Relaxed structures from a DFT study of the Al-terminated θ-CuAl2(110) / Si-terminated fluorite NiSi2(111) junction

They can include metastable forms and reference structures, such as a clean host or a free molecule. Learned potentials proposed many of the starting structures, and made any amorphous part.

The stack (36 Al, 22 Cu, 28 Ni and 56 Si atoms), relaxed in r2SCAN under constraints:
142
Lattice="9.8376 0 0 -4.9188 8.6069 0 0 0 37" pbc="T T F"
Al 2.459 2.933 6.5
Al 7.378 2.933 6.5
Al 0 7.236 6.5
Al 4.919 7.236 6.5
Cu 1.23 0.781 7.23
Cu 3.689 0.781 7.23
Cu 6.149 0.781 7.23
Cu 8.608 0.781 7.23
Cu -1.23 5.085 7.23
Cu 1.23 5.085 7.23
Cu 3.689 5.085 7.23
Cu 6.149 5.085 7.23
Al 0 2.933 7.96
Al 4.919 2.933 7.96
Al -2.459 7.236 7.96
Al 2.459 7.236 7.96
Al 2.459 1.567 9.316
Al 7.378 1.567 9.316
Al 2.459 4.299 9.316
Al 7.378 4.299 9.316
Al 0 5.87 9.316
Al 4.919 5.87 9.316
Al 0 8.602 9.316
Al 4.919 8.602 9.316
Al 0 2.933 10.673
Al 4.919 2.933 10.673
Al -2.459 7.236 10.673
Al 2.459 7.236 10.673
Cu 1.25 0.77 11.348
Cu 1.2 5.118 11.339
Cu 6.152 0.772 11.448
Cu 8.618 0.756 11.413
Cu -1.224 5.112 11.369
Cu 3.679 5.063 11.447
Cu 6.129 5.052 11.382
Cu 3.729 0.815 11.482
Al 2.413 2.934 12.011
Al 7.394 2.941 11.991
Al 4.949 7.233 11.979
Al -0.024 7.253 12.338
Al -0.075 4.209 13.428
Al 2.283 5.783 13.41
Al -2.383 5.856 13.385
Al 2.534 0 13.468
Al 7.436 0.045 13.544
Al 0.063 1.535 13.471
Al 4.902 4.663 13.61
Al 4.965 1.328 13.683
Al 7.202 2.873 14.648
Al 5.35 7.305 14.602
Al 2.234 2.981 14.718
Al 0.405 7.582 15.227
Cu 1.059 5.057 15.445
Cu 3.019 6.884 15.406
Cu 1.442 0.76 15.531
Cu 8.611 0.96 15.495
Cu 4.639 3.062 15.45
Cu 6.549 5.214 15.511
Si 3.637 1.048 16.758
Si 3.023 4.702 16.836
Si 0.234 2.196 16.997
Si -0.554 5.879 16.967
Si -4.004 7.145 17.047
Si 6.489 3.428 17.078
Si 2.28 8.363 17.05
Ni 0.122 8.002 17.741
Ni 7.923 1.785 17.828
Ni 0.894 4.253 17.818
Ni 1.617 0.563 17.946
Ni 4.361 3.03 17.862
Ni -2.621 5.482 17.877
Ni 3.689 6.702 17.865
Si 9.32 0.144 18.616
Si 5.774 1.384 18.568
Si 2.28 2.623 18.615
Si -1.216 3.827 18.567
Si 5.078 5.07 18.604
Si 1.539 6.318 18.572
Si -1.925 7.526 18.602
Si 7.907 1.782 20.112
Si 4.372 3.022 20.128
Si 0.881 4.255 20.105
Si -2.64 5.481 20.139
Si 3.678 6.702 20.136
Si 0.159 7.958 20.078
Si 1.592 0.563 20.172
Ni 5.789 1.381 20.943
Ni -1.236 3.829 20.94
Ni 1.55 6.312 20.942
Ni 9.301 0.142 20.969
Ni 2.265 2.619 20.981
Ni 5.082 5.061 20.969
Ni -1.931 7.519 20.973
Si 3.677 0.966 21.754
Si 0.153 2.192 21.76
Si 6.487 3.42 21.753
Si 2.962 4.667 21.756
Si -0.545 5.872 21.761
Si -4.053 7.107 21.755
Si 2.262 8.345 21.759
Si 9.293 0.147 23.282
Si 5.779 1.377 23.282
Si 2.266 2.606 23.282
Si -1.248 3.836 23.282
Si 5.077 5.065 23.282
Si 1.563 6.295 23.282
Si -1.95 7.524 23.282
Ni 3.664 0.962 24.097
Ni 0.151 2.192 24.097
Ni 6.475 3.421 24.097
Ni 2.962 4.651 24.097
Ni -0.552 5.88 24.097
Ni 5.772 7.11 24.097
Ni 2.259 8.34 24.097
Si 1.549 0.548 24.911
Si 7.874 1.777 24.911
Si 4.36 3.007 24.911
Si 0.847 4.237 24.911
Si -2.667 5.466 24.911
Si 3.657 6.696 24.911
Si 0.144 7.925 24.911
Si 3.655 0.956 26.436
Si 0.142 2.186 26.436
Si 6.466 3.416 26.436
Si 2.953 4.645 26.436
Si -0.561 5.875 26.436
Si 5.763 7.104 26.436
Si 2.25 8.334 26.436
Ni 1.54 0.542 27.25
Ni 7.865 1.772 27.25
Ni 4.351 3.001 27.25
Ni 0.838 4.231 27.25
Ni -2.676 5.46 27.25
Ni 3.648 6.69 27.25
Ni 0.135 7.919 27.25
Si 9.263 0.128 28.064
Si 5.75 1.357 28.064
Si 2.236 2.587 28.064
Si -1.277 3.816 28.064
Si 5.047 5.046 28.064
Si 1.533 6.276 28.064
Si -1.98 7.505 28.064

The stack (38 Al, 23 Cu, 28 Ni and 56 Si atoms), relaxed in r2SCAN under constraints:
145
Lattice="9.8376 0 0 -4.9188 8.6069 0 0 0 37" pbc="T T F"
Al 2.459 2.933 6.5
Al 7.378 2.933 6.5
Al 0 7.236 6.5
Al 4.919 7.236 6.5
Cu 1.23 0.781 7.23
Cu 3.689 0.781 7.23
Cu 6.149 0.781 7.23
Cu 8.608 0.781 7.23
Cu -1.23 5.085 7.23
Cu 1.23 5.085 7.23
Cu 3.689 5.085 7.23
Cu 6.149 5.085 7.23
Al 0 2.933 7.96
Al 4.919 2.933 7.96
Al -2.459 7.236 7.96
Al 2.459 7.236 7.96
Al 2.459 1.567 9.316
Al 7.378 1.567 9.316
Al 2.459 4.299 9.316
Al 7.378 4.299 9.316
Al 0 5.87 9.316
Al 4.919 5.87 9.316
Al 0 8.602 9.316
Al 4.919 8.602 9.316
Al 0 2.933 10.673
Al 4.919 2.933 10.673
Al -2.459 7.236 10.673
Al 2.459 7.236 10.673
Cu 1.226 0.828 11.401
Cu 3.684 0.806 11.366
Cu 6.135 0.756 11.415
Cu 8.586 0.773 11.414
Cu 6.172 5.047 11.384
Cu -1.234 5.055 11.385
Cu 1.223 5.102 11.397
Cu 3.71 5.095 11.38
Al 4.943 7.231 11.967
Al 2.494 2.958 12.066
Al -0.04 7.242 12.063
Al 7.358 2.908 12.169
Al 4.942 4.199 13.425
Al 2.471 5.634 13.45
Al -2.375 5.979 13.393
Al 2.522 0.077 13.466
Al 4.886 1.515 13.514
Al -0.116 1.62 13.473
Al 0.005 4.417 13.49
Al 7.289 0.207 13.559
Al 4.799 7.403 14.556
Al 2.57 2.885 14.755
Al -0.01 7.305 14.871
Al 7.276 2.906 14.987
Cu 6.115 5.189 15.287
Cu 2.437 7.141 15.285
Cu 1.17 0.833 15.376
Cu -1.257 5.102 15.482
Cu 0.095 3.012 15.584
Cu 3.8 0.871 15.709
Cu 8.446 0.772 15.767
Al 3.757 5.097 15.859
Al -2.689 7.298 15.899
Si 3.172 2.97 17.299
Si 6.755 1.828 17.351
Si 0.375 0.551 17.512
Si -0.352 4.303 17.519
Si 2.424 6.724 17.511
Si -0.963 7.927 17.538
Si 5.987 5.471 17.555
Ni 4.606 1.397 18.2
Ni 8.103 0.16 18.298
Ni 1.082 2.622 18.255
Ni 3.852 5.048 18.309
Ni 7.382 3.853 18.384
Ni 0.364 6.31 18.406
Ni -3.128 7.514 18.374
Si 2.483 0.983 19.017
Si -1.044 2.214 19.011
Si 5.265 3.408 19.009
Si 1.749 4.648 19.025
Si 4.563 7.108 19.018
Si 1.081 8.38 19.026
Si -1.745 5.874 19.108
Si 4.567 1.396 20.521
Si 8.084 0.165 20.575
Si 1.06 2.622 20.553
Si 7.371 3.843 20.626
Si 3.856 5.059 20.58
Si 0.353 6.31 20.639
Si -3.158 7.532 20.624
Ni 2.459 0.984 21.398
Ni -1.048 2.203 21.402
Ni 5.252 3.423 21.41
Ni 1.746 4.657 21.418
Ni 4.549 7.114 21.4
Ni 1.044 8.374 21.404
Ni -1.767 5.886 21.457
Si 0.341 0.557 22.197
Si 6.666 1.795 22.205
Si 3.144 3.018 22.213
Si -0.362 4.242 22.213
Si 5.946 5.472 22.203
Si 2.439 6.713 22.199
Si -1.066 7.948 22.208
Si 2.441 0.978 23.733
Si -1.073 2.207 23.733
Si 5.252 3.437 23.733
Si 1.738 4.666 23.733
Si -1.775 5.896 23.733
Si 4.549 7.125 23.733
Si 1.036 8.355 23.733
Ni 0.326 0.563 24.547
Ni 6.65 1.793 24.547
Ni 3.137 3.022 24.547
Ni -0.377 4.252 24.547
Ni 5.947 5.481 24.547
Ni 2.434 6.711 24.547
Ni -1.079 7.941 24.547
Si 8.049 0.149 25.361
Si 4.535 1.378 25.361
Si 1.022 2.608 25.361
Si 7.346 3.838 25.361
Si 3.832 5.067 25.361
Si 0.319 6.297 25.361
Si -3.194 7.526 25.361
Si 0.317 0.557 26.887
Si 6.641 1.787 26.887
Si 3.128 3.017 26.887
Si -0.386 4.246 26.887
Si 5.938 5.476 26.887
Si 2.425 6.705 26.887
Si -1.088 7.935 26.887
Ni 8.04 0.143 27.701
Ni 4.526 1.373 27.701
Ni 1.013 2.602 27.701
Ni 7.337 3.832 27.701
Ni 3.823 5.061 27.701
Ni 0.31 6.291 27.701
Ni -3.203 7.521 27.701
Si 2.411 0.958 28.515
Si -1.102 2.188 28.515
Si 5.222 3.417 28.515
Si 1.709 4.647 28.515
Si -1.805 5.877 28.515
Si 4.519 7.106 28.515
Si 1.006 8.336 28.515

One of the parted halves (40 Al and 24 Cu atoms), relaxed in r2SCAN with the first 28 atoms held:
64
Lattice="9.8376 0 0 -4.9188 8.6069 0 0 0 37" pbc="T T F"
Al 2.459 2.933 6.5
Al 7.378 2.933 6.5
Al 0 7.236 6.5
Al 4.919 7.236 6.5
Cu 1.23 0.781 7.23
Cu 3.689 0.781 7.23
Cu 6.149 0.781 7.23
Cu 8.608 0.781 7.23
Cu -1.23 5.085 7.23
Cu 1.23 5.085 7.23
Cu 3.689 5.085 7.23
Cu 6.149 5.085 7.23
Al 0 2.933 7.96
Al 4.919 2.933 7.96
Al -2.459 7.236 7.96
Al 2.459 7.236 7.96
Al 2.459 1.567 9.316
Al 7.378 1.567 9.316
Al 2.459 4.299 9.316
Al 7.378 4.299 9.316
Al 0 5.87 9.316
Al 4.919 5.87 9.316
Al 0 8.602 9.316
Al 4.919 8.602 9.316
Al 0 2.933 10.673
Al 4.919 2.933 10.673
Al -2.459 7.236 10.673
Al 2.459 7.236 10.673
Cu 1.229 0.781 11.377
Cu 3.689 0.781 11.381
Cu 6.148 0.782 11.376
Cu 8.608 0.781 11.38
Cu -1.23 5.084 11.377
Cu 1.229 5.085 11.38
Cu 3.689 5.084 11.375
Cu 6.148 5.085 11.38
Al 2.459 2.932 12.133
Al 7.378 2.933 12.133
Al 0.001 7.236 12.133
Al 4.918 7.236 12.133
Al 2.455 0.019 13.437
Al 7.375 0.02 13.436
Al 0.003 1.542 13.437
Al 4.922 1.541 13.436
Al -0.003 4.322 13.436
Al 4.915 4.323 13.435
Al -2.456 5.846 13.436
Al 2.462 5.845 13.435
Al 2.459 2.931 14.897
Al 7.378 2.932 14.897
Al 0 7.235 14.897
Al 4.918 7.236 14.896
Cu 1.229 0.78 15.519
Cu 3.689 0.78 15.516
Cu 6.148 0.78 15.516
Cu 8.607 0.78 15.515
Cu -1.23 5.083 15.517
Cu 1.23 5.083 15.514
Cu 3.689 5.083 15.514
Cu 6.148 5.084 15.513
Al 0 2.932 15.934
Al 4.919 2.932 15.933
Al -2.459 7.235 15.932
Al 2.459 7.235 15.932

One of the parted halves (28 Ni and 56 Si atoms), relaxed in r2SCAN with the first 42 atoms held:
84
Lattice="9.8376 0 0 -4.9188 8.6069 0 0 0 37" pbc="T T F"
Si 7.871 0.941 24.07
Si 4.357 2.171 24.07
Si 0.844 3.4 24.07
Si 7.168 4.63 24.07
Si 3.655 5.859 24.07
Si 0.141 7.089 24.07
Si -3.372 8.318 24.07
Ni 3.662 0.126 24.884
Ni 0.148 1.355 24.884
Ni 6.472 2.585 24.884
Ni 2.959 3.815 24.884
Ni -0.555 5.044 24.884
Ni 5.77 6.274 24.884
Ni 2.256 7.503 24.884
Si 5.777 0.54 25.698
Si 2.263 1.77 25.698
Si -1.25 2.999 25.698
Si 5.074 4.229 25.698
Si 1.56 5.458 25.698
Si -1.953 6.688 25.698
Si 4.371 7.918 25.698
Si 3.67 0.132 27.224
Si 0.157 1.361 27.224
Si 6.481 2.591 27.224
Si 2.968 3.82 27.224
Si -0.546 5.05 27.224
Si 5.779 6.279 27.224
Si 2.265 7.509 27.224
Ni 5.785 0.546 28.038
Ni 2.272 1.775 28.038
Ni -1.241 3.005 28.038
Ni 5.083 4.235 28.038
Ni 1.569 5.464 28.038
Ni -1.944 6.694 28.038
Ni 4.38 7.923 28.038
Si 7.9 0.96 28.852
Si 4.387 2.19 28.852
Si 0.874 3.419 28.852
Si -2.64 4.649 28.852
Si 3.684 5.879 28.852
Si 0.171 7.108 28.852
Si -3.343 8.338 28.852
Si 3.628 0.117 17.908
Si 0.114 1.347 17.907
Si 6.438 2.576 17.907
Si 2.925 3.806 17.907
Si -0.588 5.036 17.907
Si 5.736 6.265 17.906
Si 2.223 7.495 17.907
Ni 5.74 0.531 18.641
Ni 2.227 1.761 18.64
Ni -1.287 2.99 18.641
Ni 5.037 4.22 18.641
Ni 1.524 5.449 18.64
Ni -1.989 6.679 18.64
Ni 4.335 7.908 18.64
Si 7.854 0.945 19.372
Si 4.341 2.174 19.372
Si 0.827 3.404 19.372
Si 7.152 4.634 19.371
Si 3.638 5.863 19.371
Si 0.125 7.093 19.372
Si -3.389 8.322 19.372
Si 5.745 0.532 20.926
Si 2.232 1.761 20.925
Si -1.282 2.991 20.925
Si 5.043 4.22 20.925
Si 1.529 5.45 20.925
Si -1.984 6.68 20.925
Si 4.34 7.909 20.925
Ni 7.86 0.945 21.742
Ni 4.346 2.174 21.742
Ni 0.833 3.404 21.742
Ni 7.157 4.634 21.742
Ni 3.644 5.863 21.742
Ni 0.13 7.093 21.742
Ni -3.383 8.322 21.742
Si 3.651 0.129 22.549
Si 0.138 1.358 22.549
Si 6.462 2.587 22.549
Si 2.948 3.817 22.55
Si -0.565 5.047 22.55
Si 5.759 6.276 22.549
Si 2.246 7.506 22.549
